Relaxed structures from a DFT study of an adatom of Cl on free-standing monolayer 1T-HfSe2

They can include metastable forms and reference structures, such as a clean host or a free molecule. Learned potentials proposed many of the starting structures, and made any amorphous part.

A slab (ClHf36Se72, net moment 1 μB), relaxed in r2SCAN+rVV10:
109
Lattice="22.5286 0 0 -11.2643 19.5103 0 0 0 19" pbc="T T F"
Se 1.907 1.101 6.764
Se 5.639 1.087 6.8
Se 9.388 1.086 6.804
Se 13.137 1.086 6.8
Se 16.869 1.101 6.764
Se 20.652 1.097 6.764
Se 0.006 4.343 6.789
Se 3.761 4.339 6.8
Se 7.512 4.337 6.807
Se 11.263 4.337 6.807
Se 15.015 4.339 6.8
Se 18.769 4.343 6.789
Se -1.876 7.591 6.799
Se 1.881 7.589 6.802
Se 5.635 7.586 6.804
Se 9.388 7.585 6.806
Se 13.141 7.586 6.804
Se 16.895 7.589 6.802
Se -3.754 10.839 6.804
Se 0.001 10.839 6.804
Se 3.755 10.836 6.802
Se 7.51 10.833 6.8
Se 11.266 10.833 6.8
Se 15.02 10.836 6.802
Se -5.629 14.089 6.799
Se -1.877 14.09 6.803
Se 1.876 14.089 6.799
Se 5.63 14.083 6.789
Se 9.388 14.058 6.764
Se 13.146 14.083 6.789
Se -7.5 17.344 6.79
Se -3.751 17.344 6.802
Se -0.002 17.344 6.802
Se 3.747 17.344 6.789
Se 7.499 17.336 6.764
Se 11.276 17.336 6.764
Hf 0.037 0.021 8.282
Hf 18.738 0.021 8.284
Hf -1.876 3.252 8.337
Hf 9.388 16.217 8.283
Hf -9.386 16.259 8.337
Hf 5.634 16.259 8.337
Hf 7.512 0 8.36
Hf 11.263 0 8.359
Hf 1.879 3.259 8.354
Hf 5.634 3.252 8.361
Hf 9.388 3.252 8.365
Hf 13.142 3.252 8.361
Hf 16.896 3.259 8.354
Hf -3.752 6.504 8.353
Hf -0.001 6.504 8.354
Hf 3.757 6.505 8.36
Hf 7.511 6.504 8.365
Hf 11.265 6.503 8.365
Hf 15.019 6.505 8.359
Hf -5.631 9.756 8.36
Hf -1.877 9.756 8.361
Hf 1.878 9.756 8.36
Hf 5.632 9.754 8.36
Hf 9.388 9.755 8.36
Hf 13.143 9.754 8.359
Hf -7.508 13.008 8.353
Hf -3.754 13.007 8.361
Hf 0 13.007 8.36
Hf 3.755 13.008 8.353
Hf 7.504 13.003 8.354
Hf 11.271 13.003 8.353
Hf -5.632 16.257 8.353
Hf -1.876 16.258 8.36
Hf 1.879 16.257 8.353
Hf -7.502 19.507 8.354
Hf 3.749 19.507 8.354
Se 9.388 18.427 9.794
Se -0.003 2.149 9.885
Se 18.778 2.15 9.885
Se 3.751 2.165 9.909
Se 7.509 2.167 9.918
Se 11.267 2.167 9.918
Se 15.025 2.165 9.909
Se -1.877 5.411 9.905
Se 1.875 5.417 9.912
Se 5.631 5.419 9.918
Se 9.388 5.42 9.922
Se 13.144 5.419 9.918
Se 16.9 5.417 9.912
Se -3.754 8.669 9.915
Se 0.001 8.669 9.915
Se 3.756 8.672 9.917
Se 7.51 8.673 9.918
Se 11.265 8.673 9.918
Se 15.02 8.671 9.917
Se -5.634 11.925 9.914
Se -1.876 11.923 9.917
Se 1.881 11.925 9.914
Se 5.634 11.927 9.912
Se 9.388 11.929 9.908
Se 13.141 11.927 9.912
Se -7.516 15.179 9.905
Se -3.756 15.176 9.914
Se 0.003 15.176 9.914
Se 3.763 15.179 9.905
Se 7.525 15.187 9.885
Se 11.251 15.187 9.885
Se -9.404 18.433 9.885
Se -5.635 18.425 9.912
Se -1.876 18.426 9.917
Se 1.882 18.425 9.912
Se 5.651 18.433 9.885
Cl 9.385 18.423 12.236

A slab (ClHf36Se72, charge +1), relaxed in HSE06:
109
Lattice="22.623 0 0 -11.3115 19.5921 0 0 0 19" pbc="T T F"
Se 1.991 1.15 6.963
Se 5.682 1.104 7.041
Se 9.426 1.101 7.049
Se 13.17 1.104 7.04
Se 20.74 1.052 7.035
Se 16.861 1.151 6.957
Se 0.016 4.36 7.015
Se 3.797 4.37 7.041
Se 15.056 4.371 7.039
Se 18.838 4.36 7.014
Se -1.885 7.624 7.015
Se 1.896 7.62 7.033
Se 5.666 7.615 7.049
Se 13.187 7.615 7.048
Se 16.957 7.62 7.032
Se -3.771 10.886 7.023
Se 0.001 10.886 7.023
Se 3.776 10.877 7.034
Se 7.541 10.855 7.041
Se 11.312 10.856 7.041
Se 15.077 10.878 7.033
Se 9.427 14.028 6.96
Se -5.653 14.15 7.017
Se 1.883 14.149 7.017
Se 5.659 14.135 7.016
Se 13.194 14.136 7.017
Se -1.885 14.152 7.024
Se -7.529 17.427 7.017
Se -3.765 17.425 7.034
Se -0.005 17.425 7.034
Se 3.759 17.426 7.015
Se 7.573 17.434 7.034
Se 11.28 17.436 7.038
Se 7.549 4.36 7.062
Se 11.303 4.36 7.061
Se 9.426 7.611 7.062
Hf 18.668 0.107 8.447
Hf 9.426 16.115 8.45
Hf 0.184 0.107 8.455
Hf -1.884 3.275 8.545
Hf -9.418 16.323 8.547
Hf 5.648 16.323 8.546
Hf 3.84 0.001 8.596
Hf 7.56 0.001 8.605
Hf 11.293 0.001 8.604
Hf 15.012 0.002 8.593
Hf 1.921 3.326 8.595
Hf 5.674 3.277 8.622
Hf 9.427 3.272 8.627
Hf 13.179 3.277 8.621
Hf 16.933 3.326 8.592
Hf -3.764 6.544 8.571
Hf -0.006 6.544 8.572
Hf 3.78 6.548 8.603
Hf 7.546 6.529 8.627
Hf 11.307 6.529 8.627
Hf 15.073 6.549 8.602
Hf -5.649 9.801 8.582
Hf -1.885 9.802 8.581
Hf 1.879 9.801 8.583
Hf 5.646 9.781 8.604
Hf 9.427 9.777 8.623
Hf 13.207 9.781 8.604
Hf 7.506 13.002 8.595
Hf 11.346 13.002 8.595
Hf -7.527 13.062 8.573
Hf -3.766 13.06 8.583
Hf -0.004 13.06 8.583
Hf 3.757 13.062 8.573
Hf -5.648 16.316 8.574
Hf -1.885 16.321 8.584
Hf 1.878 16.316 8.573
Se 9.424 18.505 9.891
Se 0.008 2.164 10.1
Se 3.771 2.179 10.15
Se 15.082 2.179 10.147
Se 18.843 2.162 10.096
Se -1.885 5.43 10.124
Se -3.766 8.706 10.139
Se -0.004 8.706 10.139
Se -5.655 11.978 10.14
Se -1.885 11.974 10.142
Se 1.886 11.978 10.14
Se 9.427 11.973 10.15
Se -7.552 15.246 10.126
Se -3.774 15.237 10.141
Se 0.004 15.237 10.14
Se 3.783 15.247 10.125
Se 7.56 15.24 10.098
Se 11.293 15.24 10.099
Se -9.435 18.52 10.101
Se 5.666 18.521 10.097
Se 7.543 2.171 10.175
Se 11.31 2.171 10.175
Se 5.65 5.449 10.175
Se 9.427 5.444 10.187
Se 13.203 5.449 10.174
Se 1.877 5.454 10.154
Se 16.977 5.452 10.153
Se 3.76 8.715 10.162
Se 7.534 8.711 10.175
Se 11.32 8.711 10.175
Se 15.093 8.714 10.161
Se 5.644 11.977 10.155
Se 13.21 11.977 10.155
Se -5.651 18.493 10.156
Se -1.885 18.493 10.162
Se 1.883 18.493 10.154
Cl 9.415 18.502 12.043

A slab (ClHf36Se72, charge +1), relaxed in HSE06:
109
Lattice="22.623 0 0 -11.3115 19.5921 0 0 0 19" pbc="T T F"
Se 9.459 1.124 7.549
Se 5.711 1.114 7.615
Se 13.177 1.102 7.57
Se 16.936 1.101 7.608
Se 7.55 4.386 7.602
Se 11.315 4.382 7.591
Se 15.083 4.368 7.607
Se -1.872 7.576 7.63
Se 1.878 7.585 7.628
Se 5.65 7.629 7.616
Se 16.975 7.609 7.623
Se 9.44 7.668 7.625
Se 13.199 7.654 7.63
Se 0.005 10.849 7.582
Se -3.773 10.851 7.605
Se 3.782 10.872 7.602
Se -1.898 14.116 7.568
Se 1.898 14.126 7.563
Se 5.694 14.138 7.643
Se -3.829 17.407 7.635
Se -0.005 17.417 7.558
Se 3.784 17.405 7.585
Se 0.012 4.282 7.742
Se 3.725 4.321 7.685
Se 18.879 4.327 7.668
Se 7.565 10.924 7.662
Se 15.068 10.901 7.675
Se 11.328 10.971 7.725
Se -5.688 14.101 7.658
Se 7.593 17.387 7.719
Se 20.726 1.067 7.774
Se 9.476 14.207 7.797
Se -7.638 17.396 7.945
Se 1.83 0.95 8
Se 13.202 14.377 8.006
Se 11.445 17.426 8.093
Hf 7.687 0.076 9.071
Hf 0.008 13.038 9.114
Hf -1.868 16.289 9.102
Hf 1.88 16.3 9.101
Hf 0.046 19.586 9.138
Hf 3.74 19.59 9.134
Hf 3.956 0.126 9.206
Hf 9.46 3.332 9.167
Hf 13.195 3.286 9.154
Hf 16.937 3.282 9.196
Hf 5.701 3.362 9.197
Hf 0.006 6.525 9.213
Hf 3.772 6.549 9.185
Hf 15.08 6.539 9.178
Hf 18.834 6.548 9.192
Hf 7.561 6.586 9.156
Hf 11.324 6.565 9.17
Hf -1.873 9.77 9.158
Hf 1.892 9.794 9.159
Hf 5.662 9.81 9.18
Hf 9.441 9.837 9.224
Hf 13.196 9.8 9.235
Hf 16.964 9.794 9.196
Hf -3.749 12.996 9.175
Hf 3.775 13.052 9.154
Hf -5.604 16.197 9.2
Hf 5.632 16.307 9.183
Hf 7.416 19.586 9.219
Hf 20.684 3.319 9.322
Hf 15.05 13.035 9.287
Hf 7.549 13.062 9.268
Hf 1.887 3.279 9.359
Hf 11.347 13.1 9.38
Hf 9.401 16.308 9.411
Hf 22.36 0.04 9.471
Hf -9.311 16.507 9.875
Se 7.587 2.169 10.697
Se 11.314 2.171 10.695
Se 15.044 2.165 10.714
Se 13.19 5.439 10.724
Se 16.949 5.449 10.747
Se 5.686 5.482 10.747
Se 9.43 5.457 10.726
Se -3.75 8.698 10.741
Se 0.01 8.715 10.736
Se 3.77 8.717 10.734
Se 7.533 8.709 10.748
Se -1.847 11.952 10.709
Se 1.875 11.971 10.702
Se -3.683 15.184 10.728
Se 0.001 15.225 10.67
Se 3.724 15.229 10.71
Se -1.894 18.496 10.673
Se 1.855 18.479 10.693
Se 18.767 2.187 10.79
Se 3.883 2.253 10.815
Se -1.897 5.484 10.806
Se 1.906 5.493 10.814
Se 11.308 8.691 10.771
Se 15.096 8.689 10.759
Se -5.589 11.919 10.772
Se 9.391 11.943 10.846
Se 5.617 11.964 10.759
Se 7.443 15.222 10.85
Se 5.542 18.493 10.751
Se -0.041 2.239 10.929
Se 13.227 11.918 10.872
Se -5.435 18.358 10.912
Se 9.13 18.526 10.928
Se -7.335 15.082 10.96
Se 11.242 15.175 11.038
Cl -10.403 18.339 11.435
Se -7.777 18.396 11.451

A slab (ClHf36Se72, net moment 1 μB), relaxed in HSE06:
109
Lattice="22.623 0 0 -11.3115 19.5921 0 0 0 19" pbc="T T F"
Se 1.906 1.1 6.741
Se 16.946 1.1 6.741
Se 20.738 1.093 6.749
Se 9.426 14.125 6.741
Se 7.536 17.412 6.749
Se 11.316 17.413 6.749
Se 5.659 1.089 6.763
Se 9.426 1.09 6.764
Se 13.193 1.089 6.763
Se 0.003 4.358 6.757
Se 3.773 4.356 6.763
Se 7.542 4.354 6.766
Se 11.31 4.354 6.766
Se 15.079 4.356 6.762
Se 18.849 4.358 6.757
Se -1.886 7.621 6.761
Se 1.886 7.62 6.763
Se 5.657 7.618 6.764
Se 9.426 7.618 6.766
Se 13.195 7.619 6.764
Se 16.966 7.62 6.763
Se -3.77 10.885 6.764
Se -0.001 10.885 6.764
Se 3.77 10.883 6.763
Se 7.54 10.881 6.763
Se 11.312 10.881 6.763
Se 15.082 10.883 6.763
Se -5.654 14.149 6.762
Se -1.886 14.15 6.764
Se 1.883 14.149 6.762
Se 5.654 14.145 6.758
Se 13.198 14.145 6.758
Se -7.536 17.416 6.758
Se -3.769 17.416 6.764
Se -0.002 17.416 6.764
Se 3.766 17.416 6.758
Hf 0.034 0.02 8.276
Hf 7.542 0 8.322
Hf 11.309 0 8.322
Hf 18.818 0.02 8.275
Hf -1.885 3.266 8.311
Hf 1.887 3.273 8.322
Hf 5.656 3.266 8.323
Hf 9.426 3.266 8.324
Hf 13.196 3.266 8.323
Hf 16.966 3.273 8.321
Hf -3.769 6.532 8.318
Hf -0.002 6.532 8.317
Hf 3.771 6.532 8.321
Hf 7.541 6.53 8.324
Hf 11.311 6.53 8.324
Hf 15.081 6.532 8.321
Hf -5.656 9.796 8.321
Hf -1.886 9.797 8.322
Hf 1.885 9.796 8.321
Hf 5.655 9.794 8.321
Hf 9.426 9.795 8.323
Hf 13.197 9.794 8.321
Hf -7.54 13.062 8.318
Hf -3.77 13.061 8.322
Hf -0.001 13.061 8.322
Hf 3.769 13.062 8.318
Hf 7.534 13.056 8.322
Hf 11.317 13.056 8.322
Hf -9.426 16.326 8.312
Hf -5.656 16.325 8.319
Hf -1.885 16.326 8.322
Hf 1.885 16.325 8.318
Hf 5.655 16.327 8.312
Hf 9.426 16.287 8.276
Hf -7.534 19.589 8.322
Hf 3.763 19.589 8.322
Se 9.426 18.503 9.804
Se -0.001 2.168 9.863
Se 3.769 2.176 9.876
Se 7.541 2.176 9.88
Se 11.312 2.176 9.88
Se 15.083 2.176 9.876
Se 18.853 2.168 9.862
Se -1.885 5.439 9.873
Se 1.884 5.443 9.878
Se 5.655 5.443 9.88
Se 9.426 5.442 9.882
Se 13.197 5.443 9.88
Se 16.968 5.443 9.878
Se -3.771 8.706 9.878
Se 0 8.706 9.878
Se 3.77 8.708 9.879
Se 7.54 8.708 9.88
Se 11.312 8.708 9.88
Se 15.082 8.708 9.879
Se -5.657 11.974 9.878
Se -1.885 11.973 9.88
Se 1.886 11.974 9.878
Se 5.655 11.974 9.878
Se 9.426 11.974 9.876
Se 13.197 11.974 9.878
Se -7.545 15.24 9.874
Se -3.772 15.239 9.878
Se 0.001 15.239 9.878
Se 3.774 15.24 9.874
Se 7.549 15.243 9.863
Se 11.303 15.243 9.863
Se -9.435 18.508 9.863
Se -5.657 18.502 9.879
Se -1.885 18.503 9.88
Se 1.886 18.502 9.879
Se 5.664 18.508 9.863
Cl 9.423 18.493 12.259

A slab (ClHf36Se72, net moment 1 μB), relaxed in HSE06:
109
Lattice="22.623 0 0 -11.3115 19.5921 0 0 0 19" pbc="T T F"
Se 9.409 1.078 6.91
Se 13.219 1.077 6.909
Se 7.504 4.328 6.935
Se 11.313 4.343 6.891
Se 15.122 4.327 6.932
Se -1.871 7.59 6.919
Se 1.877 7.591 6.921
Se 5.647 7.606 6.905
Se 9.422 7.62 6.893
Se 13.203 7.62 6.89
Se 16.98 7.605 6.899
Se -3.77 10.885 6.875
Se 0.003 10.876 6.868
Se 3.775 10.886 6.88
Se 7.549 10.904 6.911
Se 11.312 10.926 6.935
Se 15.077 10.904 6.906
Se -5.673 14.175 6.935
Se -1.891 14.153 6.876
Se 1.897 14.152 6.878
Se 5.677 14.174 6.941
Se -3.8 17.413 6.938
Se 0.003 17.409 6.885
Se 3.805 17.412 6.94
Se 5.588 1.063 7.041
Se 17.04 1.061 7.04
Se 3.722 4.302 7.034
Se 18.905 4.301 7.03
Se 9.442 14.219 7.041
Se 13.183 14.219 7.039
Se 0.003 4.293 7.078
Se -7.585 17.439 7.092
Se 7.588 17.438 7.094
Se 1.68 0.964 7.518
Se 20.948 0.963 7.517
Se 11.313 17.658 7.521
Hf 11.314 6.53 8.44
Hf -5.654 9.795 8.436
Hf -1.884 9.796 8.434
Hf 1.889 9.797 8.438
Hf 5.658 9.795 8.442
Hf -3.77 13.062 8.445
Hf 0.002 13.062 8.42
Hf 0.002 19.589 8.444
Hf 9.427 3.261 8.456
Hf 13.201 3.261 8.455
Hf -3.762 6.527 8.489
Hf 0.002 6.53 8.524
Hf 3.766 6.527 8.493
Hf 7.541 6.53 8.456
Hf 15.086 6.53 8.451
Hf 9.428 9.798 8.458
Hf 13.199 9.798 8.455
Hf -7.538 13.066 8.504
Hf 3.774 13.062 8.45
Hf 7.542 13.067 8.51
Hf -5.656 16.327 8.548
Hf -1.883 16.327 8.451
Hf 1.888 16.327 8.453
Hf -3.775 19.585 8.506
Hf 3.779 19.585 8.506
Hf 5.654 3.262 8.569
Hf 16.974 3.262 8.566
Hf 11.314 13.066 8.568
Hf 5.661 16.327 8.553
Hf -1.882 3.266 8.713
Hf 1.886 3.266 8.716
Hf -9.421 16.326 8.722
Hf 9.425 16.326 8.724
Hf -7.539 19.587 8.727
Hf 7.543 19.587 8.727
Hf 0.003 0.011 9.71
Se 11.314 2.173 10.01
Se 9.437 5.446 10.007
Se 13.192 5.447 10.005
Se -3.77 8.744 10.009
Se 3.773 8.744 10.014
Se 7.539 8.709 10.01
Se 11.315 8.696 10.008
Se 15.089 8.709 10.005
Se 0.001 8.762 10.02
Se -5.624 11.95 10.018
Se -1.872 11.975 9.99
Se 1.875 11.976 9.993
Se 5.628 11.951 10.024
Se -3.72 15.208 10.035
Se 0.001 15.222 9.998
Se 3.724 15.209 10.039
Se -1.849 18.489 10.022
Se 1.854 18.49 10.023
Se 7.59 2.177 10.065
Se 15.038 2.179 10.063
Se 5.679 5.486 10.06
Se 16.948 5.486 10.056
Se -1.911 5.579 10.133
Se 1.914 5.579 10.136
Se 9.407 11.93 10.067
Se 13.223 11.93 10.064
Se 3.855 2.23 10.235
Se 18.772 2.232 10.233
Se -7.442 15.148 10.151
Se 7.448 15.149 10.155
Se 11.315 15.137 10.235
Se -5.526 18.465 10.152
Se 5.531 18.467 10.154
Se 0.001 2.617 10.432
Se -9.06 18.29 10.437
Se 9.066 18.292 10.437
Cl 0.005 0.024 12.132

A slab (ClHf36Se72, charge -1), relaxed in r2SCAN+rVV10:
109
Lattice="22.5286 0 0 -11.2643 19.5103 0 0 0 19" pbc="T T F"
Se 9.371 1.078 6.896
Se 13.16 1.078 6.896
Se 7.474 4.315 6.919
Se 11.265 4.331 6.88
Se 15.056 4.316 6.919
Se -1.863 7.566 6.924
Se 1.866 7.566 6.924
Se 5.62 7.577 6.896
Se 9.383 7.59 6.88
Se 13.147 7.591 6.879
Se 16.911 7.577 6.895
Se -3.751 10.842 6.877
Se 0.002 10.834 6.876
Se 3.754 10.842 6.878
Se 7.514 10.859 6.897
Se 11.265 10.881 6.919
Se 15.017 10.857 6.895
Se -5.643 14.114 6.924
Se -1.881 14.095 6.877
Se 1.885 14.095 6.877
Se 5.647 14.114 6.925
Se -3.779 17.343 6.924
Se 0.002 17.34 6.878
Se 3.782 17.343 6.925
Se 5.571 1.065 7.014
Se 16.961 1.065 7.013
Se 3.707 4.292 7.014
Se 18.823 4.293 7.012
Se 9.403 14.156 7.013
Se 13.129 14.154 7.012
Se 0.002 4.292 7.059
Se -7.546 17.365 7.058
Se 7.55 17.366 7.06
Se 1.675 0.967 7.476
Se 20.856 0.968 7.476
Se 11.265 17.578 7.477
Hf 11.265 0 8.433
Hf 9.386 3.249 8.442
Hf 13.145 3.25 8.441
Hf 7.507 6.504 8.441
Hf 11.266 6.504 8.429
Hf 15.025 6.504 8.44
Hf -5.63 9.756 8.431
Hf -1.877 9.755 8.442
Hf 1.88 9.756 8.442
Hf 5.632 9.755 8.432
Hf 9.387 9.759 8.441
Hf 13.145 9.759 8.44
Hf -3.754 13.008 8.442
Hf 0.001 13.008 8.426
Hf 3.757 13.009 8.444
Hf -1.876 16.261 8.443
Hf 1.88 16.26 8.444
Hf 5.626 3.248 8.547
Hf 16.905 3.247 8.546
Hf -3.746 6.502 8.487
Hf 0.002 6.502 8.529
Hf 3.748 6.501 8.487
Hf -7.506 13.015 8.487
Hf 7.507 13.014 8.489
Hf 11.266 13.015 8.547
Hf -5.633 16.26 8.529
Hf 5.638 16.263 8.53
Hf -3.76 19.506 8.487
Hf 3.761 19.505 8.488
Hf 3.753 -0.002 8.683
Hf 18.778 0.001 8.681
Hf -1.874 3.253 8.679
Hf 1.876 3.251 8.681
Hf -9.384 16.259 8.677
Hf 9.388 16.258 8.68
Hf 0.002 0.001 9.68
Se 7.554 2.17 10.044
Se 11.266 2.168 9.994
Se 14.977 2.17 10.043
Se 9.396 5.425 9.991
Se 13.136 5.425 9.991
Se 5.656 5.457 10.043
Se 16.875 5.458 10.043
Se -3.76 8.705 10.007
Se 0.001 8.723 10.023
Se 3.762 8.705 10.007
Se 7.51 8.673 9.994
Se 11.266 8.663 9.991
Se 15.021 8.673 9.993
Se -5.606 11.903 10.007
Se -1.867 11.929 9.991
Se 1.87 11.929 9.991
Se 5.609 11.903 10.008
Se 9.368 11.885 10.043
Se 13.164 11.886 10.043
Se -3.71 15.15 10.023
Se 0.001 15.166 9.992
Se 3.713 15.151 10.024
Se -1.845 18.417 10.008
Se 1.849 18.417 10.008
Se -1.906 5.539 10.123
Se 1.907 5.541 10.123
Se -7.42 15.09 10.123
Se 7.423 15.092 10.124
Se -5.513 18.392 10.123
Se 5.517 18.393 10.124
Se 3.832 2.212 10.204
Se 18.698 2.215 10.203
Se 11.267 15.085 10.203
Se 0 2.586 10.395
Se -9.025 18.217 10.395
Se 9.031 18.221 10.395
Cl 0.007 0.004 12.124

A slab (ClHf36Se72, charge -1), relaxed in HSE06:
109
Lattice="22.623 0 0 -11.3115 19.5921 0 0 0 19" pbc="T T F"
Se 9.407 1.078 6.89
Se 13.218 1.078 6.889
Se 7.501 4.33 6.911
Se 11.312 4.345 6.863
Se 15.124 4.33 6.909
Se -1.868 7.593 6.922
Se 1.872 7.593 6.923
Se 5.638 7.608 6.889
Se 9.42 7.624 6.863
Se 13.205 7.624 6.861
Se 16.988 7.608 6.886
Se -3.765 10.888 6.868
Se 0.002 10.878 6.867
Se 3.768 10.888 6.87
Se 7.543 10.909 6.889
Se 11.312 10.933 6.91
Se 15.082 10.909 6.887
Se -5.67 14.179 6.924
Se -1.89 14.155 6.867
Se 1.894 14.155 6.868
Se 5.673 14.178 6.925
Se -3.8 17.416 6.925
Se 0.002 17.411 6.871
Se 3.804 17.416 6.925
Se 5.589 1.066 7.023
Se 17.037 1.065 7.021
Se 3.718 4.307 7.022
Se 18.908 4.307 7.019
Se 9.441 14.222 7.023
Se 13.184 14.221 7.021
Se 0.002 4.303 7.075
Se -7.584 17.442 7.076
Se 7.587 17.442 7.077
Se 1.679 0.969 7.504
Se 20.947 0.969 7.504
Se 11.313 17.656 7.505
Hf 11.313 -0.001 8.425
Hf 9.426 3.262 8.429
Hf 13.2 3.262 8.428
Hf 7.538 6.531 8.429
Hf 11.313 6.532 8.408
Hf 15.088 6.531 8.426
Hf -5.653 9.798 8.421
Hf -1.884 9.796 8.435
Hf 1.887 9.796 8.437
Hf 5.655 9.798 8.424
Hf 9.425 9.801 8.428
Hf 13.201 9.8 8.427
Hf -3.77 13.063 8.436
Hf 0.001 13.062 8.414
Hf 3.773 13.063 8.438
Hf -1.884 16.328 8.438
Hf 1.887 16.328 8.438
Hf 16.974 3.263 8.547
Hf -3.76 6.529 8.486
Hf 0.001 6.528 8.534
Hf 3.763 6.529 8.489
Hf -7.537 13.071 8.488
Hf 7.54 13.071 8.49
Hf 11.313 13.068 8.549
Hf -5.658 16.329 8.536
Hf 5.661 16.33 8.537
Hf -3.776 19.586 8.49
Hf 3.778 19.586 8.489
Hf 5.652 3.263 8.55
Hf 3.771 -0.001 8.703
Hf 18.855 0 8.703
Hf -1.882 3.266 8.7
Hf 1.885 3.266 8.702
Hf -9.424 16.328 8.702
Hf 9.427 16.328 8.703
Hf 0.001 0.001 9.699
Se 7.593 2.182 10.042
Se 11.313 2.178 9.983
Se 15.034 2.182 10.04
Se 9.438 5.449 9.975
Se 13.189 5.449 9.974
Se 5.685 5.485 10.041
Se 16.94 5.485 10.038
Se -3.776 8.744 10.001
Se 3.779 8.744 10.003
Se 7.543 8.709 9.983
Se 11.314 8.697 9.974
Se 15.084 8.708 9.98
Se 0.001 8.764 10.02
Se -5.627 11.949 10.002
Se 5.63 11.95 10.004
Se 9.406 11.928 10.041
Se 13.22 11.928 10.039
Se -1.874 11.979 9.983
Se 1.876 11.979 9.984
Se -3.721 15.211 10.021
Se 0.001 15.227 9.984
Se 3.724 15.211 10.023
Se -1.849 18.493 10.004
Se 1.853 18.493 10.004
Se -1.916 5.57 10.131
Se 1.917 5.57 10.133
Se -7.446 15.148 10.133
Se 7.449 15.149 10.135
Se -5.529 18.468 10.134
Se 5.532 18.469 10.134
Se 3.859 2.229 10.218
Se 18.766 2.229 10.216
Se 11.313 15.137 10.217
Se 0.001 2.598 10.417
Se -9.062 18.294 10.418
Se 9.065 18.295 10.419
Cl 0.002 0.002 12.139

A slab (ClHf36Se72, charge -2, net moment 1 μB), relaxed in r2SCAN+rVV10:
109
Lattice="22.5286 0 0 -11.2643 19.5103 0 0 0 19" pbc="T T F"
Se 9.37 1.08 6.897
Se 13.164 1.081 6.891
Se 7.473 4.315 6.925
Se 11.267 4.331 6.87
Se 15.062 4.315 6.921
Se -1.859 7.56 6.925
Se 1.866 7.559 6.921
Se 5.62 7.574 6.894
Se 9.384 7.592 6.87
Se 13.152 7.593 6.875
Se 16.915 7.576 6.887
Se -3.75 10.843 6.868
Se 0.002 10.831 6.852
Se 3.757 10.842 6.865
Se 7.518 10.861 6.886
Se 11.268 10.887 6.919
Se 15.018 10.861 6.885
Se -5.647 14.121 6.925
Se -1.884 14.097 6.854
Se 1.889 14.099 6.858
Se 5.654 14.119 6.918
Se -3.785 17.348 6.921
Se 0.003 17.344 6.867
Se 3.789 17.348 6.918
Se 5.568 1.066 7.027
Se 16.968 1.066 7.025
Se 3.707 4.29 7.026
Se 18.828 4.292 7.022
Se 9.406 14.162 7.023
Se 13.13 14.16 7.021
Se 0.004 4.285 7.08
Se -7.551 17.371 7.078
Se 7.558 17.371 7.076
Se 1.682 0.973 7.494
Se 20.854 0.974 7.493
Se 11.269 17.573 7.492
Hf 11.266 0.001 8.427
Hf 9.391 3.253 8.444
Hf 13.144 3.256 8.44
Hf 7.512 6.507 8.442
Hf 11.27 6.507 8.425
Hf 15.026 6.508 8.44
Hf -5.629 9.757 8.428
Hf -1.878 9.756 8.43
Hf 1.878 9.759 8.429
Hf 5.633 9.756 8.424
Hf 9.391 9.755 8.437
Hf 13.148 9.758 8.438
Hf -3.754 13.005 8.43
Hf -0.001 13.006 8.402
Hf 3.755 13.006 8.426
Hf -1.874 16.257 8.431
Hf 1.876 16.258 8.428
Hf 15.022 -0.002 8.49
Hf -3.75 6.511 8.493
Hf 0.001 6.507 8.536
Hf 3.75 6.508 8.493
Hf -7.501 13.006 8.492
Hf 7.508 13.009 8.488
Hf -5.63 16.258 8.536
Hf 5.636 16.261 8.531
Hf -3.755 19.505 8.494
Hf 5.632 3.252 8.562
Hf 16.9 3.254 8.556
Hf 11.268 13.008 8.553
Hf 3.76 -0.001 8.704
Hf 18.774 0.004 8.7
Hf -1.88 3.263 8.702
Hf 1.881 3.259 8.704
Hf -9.38 16.249 8.699
Hf 9.389 16.254 8.698
Hf 0.003 0.002 9.681
Se 11.266 2.165 9.992
Se 9.397 5.426 9.989
Se 13.136 5.427 9.995
Se 16.871 5.461 10.047
Se -3.757 8.71 10.012
Se 0.002 8.728 10.016
Se 3.761 8.711 10.006
Se 7.508 8.674 9.989
Se 11.267 8.662 9.995
Se 15.021 8.672 9.99
Se -5.6 11.901 10.011
Se -1.865 11.93 9.975
Se 1.868 11.93 9.977
Se 5.604 11.902 9.999
Se 9.367 11.881 10.048
Se 13.164 11.88 10.046
Se -3.705 15.147 10.016
Se 3.707 15.146 10.012
Se 0.002 15.162 9.98
Se -1.841 18.412 10.007
Se 1.845 18.412 10.001
Se 7.561 2.17 10.055
Se 14.972 2.171 10.051
Se -1.906 5.547 10.138
Se 1.91 5.546 10.136
Se 5.66 5.463 10.052
Se -7.414 15.086 10.137
Se 7.418 15.086 10.132
Se -5.509 18.391 10.135
Se 5.51 18.39 10.132
Se 3.839 2.216 10.223
Se 18.691 2.216 10.22
Se 11.265 15.077 10.218
Se 0.001 2.58 10.414
Se -9.032 18.22 10.411
Se 9.036 18.223 10.408
Cl 0.002 0.002 12.148
